Relaxed surfaces of InSc2S4 (C2/m)

Miller indices refer to the conventional cell with roughly a = 12.4 Å, b = 3.7 Å, c = 14.9 Å, beta = 107.3°. A slab's termination, or an adsorbate's site, needn't be the most stable one. Unless it was free, the lattice is the bulk crystal's, which may come from another functional.

A (201) slab (6 In, 24 S and 12 Sc atoms), relaxed in r2SCAN:
42
Lattice="3.731 0 0 1.8655 17.7798 0 0 0 28.7127" pbc="T T F"
S 3.731 3.88 7.468
S 3.731 15.38 7.908
S 1.866 9.235 8.358
Sc 1.866 2.576 8.533
Sc 1.866 14.08 8.925
S 3.731 0.784 8.957
In 3.731 7.917 9.308
S 3.731 12.315 9.499
In 3.731 5.178 9.666
Sc 3.731 16.99 9.862
Sc 1.866 10.78 10.479
S 1.866 3.843 10.685
S 1.866 15.526 10.889
S 3.731 9.317 11.473
S 1.866 0.348 12.261
S 1.866 11.918 12.852
Sc 1.866 16.647 13.219
S 3.731 5.819 13.314
Sc 3.731 10.429 13.797
S 3.731 15.04 14.05
In 1.866 4.428 14.171
In 1.866 1.672 14.542
S 1.866 8.84 14.662
Sc 1.866 13.451 14.916
S 3.731 0.281 15.398
Sc 3.731 7.233 15.494
S 3.731 11.962 15.861
S 1.866 5.752 16.452
S 1.866 14.563 17.24
S 3.731 8.353 17.824
S 1.866 2.256 18.027
Sc 3.731 13.099 18.234
Sc 1.866 6.89 18.851
In 3.731 0.921 19.046
S 1.866 11.565 19.213
In 1.866 15.963 19.405
S 3.731 5.316 19.755
Sc 3.731 9.8 19.788
Sc 1.866 3.524 20.18
S 3.731 14.645 20.354
S 1.866 8.499 20.805
S 3.731 2.22 21.244

A (101) slab (6 In, 24 S and 12 Sc atoms), relaxed in r2SCAN with the first 16 atoms held:
42
Lattice="3.731 0 0 0 22.0236 0 0 0 26.7942" pbc="T T F"
S 0 3.621 11.367
S 1.866 15.591 11.439
In 0 11.235 11.946
In 0 14.025 11.905
S 1.866 9.668 12.412
S 0 21.638 12.484
Sc 1.866 19.957 12.984
S 1.866 5.779 13.401
S 0 18.209 13.461
Sc 0 4.095 13.907
Sc 1.866 16.468 13.932
S 1.866 2.354 14.379
S 0 14.783 14.438
Sc 0 0.606 14.856
S 0 10.894 15.427
S 1.866 20.948 15.356
S 0 19.875 7.495
In 1.866 18.37 8.161
S 1.866 4.156 8.46
S 0 14.078 8.637
In 1.866 15.619 8.678
Sc 0 2.654 9.136
S 1.866 0.772 9.253
S 0 10.45 9.413
Sc 0 21.072 9.847
Sc 1.866 8.94 10.043
S 0 7.046 10.195
S 1.866 19.447 10.522
Sc 1.866 5.321 10.73
In 1.866 6.586 15.843
In 1.866 9.359 16.163
S 0 5.064 16.394
S 1.866 16.997 16.437
Sc 0 15.313 17.083
S 0 1.036 17.413
S 1.866 13.587 17.604
Sc 1.866 21.471 17.742
Sc 0 11.736 17.754
S 1.866 10.262 18.561
Sc 1.866 17.945 18.702
S 0 19.811 18.676
S 0 16.418 19.355
